Relaxed crystal structures

Nb7Rh (R-3m), relaxed in r2SCAN:
{"group": "R-3m", "cell": {"a": 9.269, "c": 11.213}, "sites": [["Nb", "6c", 0, 0, 0.1264], ["Nb", "18h", 0.1637, 0.8363, 0.4578], ["Nb", "18h", 0.1665, 0.8335, 0.9581], ["Rh", "6c", 0, 0, 0.3679]]}

Sc4RhZn (F-43m), relaxed in r2SCAN:
{"group": "F-43m", "cell": {"a": 12.453}, "sites": [["Sc", "16e", 0.112, 0.112, 0.112], ["Sc", "24f", 0.3143, 0, 0], ["Sc", "24g", 0.5618, 0.25, 0.25], ["Rh", "16e", 0.9001, 0.9001, 0.9001], ["Zn", "16e", 0.3316, 0.3316, 0.3316]]}

NaScRh2 (Fm-3m), relaxed in r2SCAN:
{"group": "Fm-3m", "cell": {"a": 6.36}, "sites": [["Na", "4a", 0, 0, 0], ["Sc", "4b", 0.5, 0.5, 0.5], ["Rh", "8c", 0.25, 0.25, 0.25]]}

Hf7Rh3 (P4/mmm), relaxed in r2SCAN:
{"group": "P4/mmm", "cell": {"a": 3.255, "c": 17.837}, "sites": [["Rh", "1a", 0, 0, 0], ["Hf", "2h", 0.5, 0.5, 0.0915], ["Hf", "2g", 0, 0, 0.2027], ["Rh", "2h", 0.5, 0.5, 0.2954], ["Hf", "2g", 0, 0, 0.3842], ["Hf", "1d", 0.5, 0.5, 0.5]]}

CaRh (Cmcm), relaxed in r2SCAN:
{"group": "Cmcm", "cell": {"a": 4.414, "b": 9.821, "c": 4.427}, "sites": [["Ca", "4c", 0, 0.1432, 0.25], ["Rh", "4c", 0, 0.4524, 0.25]]}
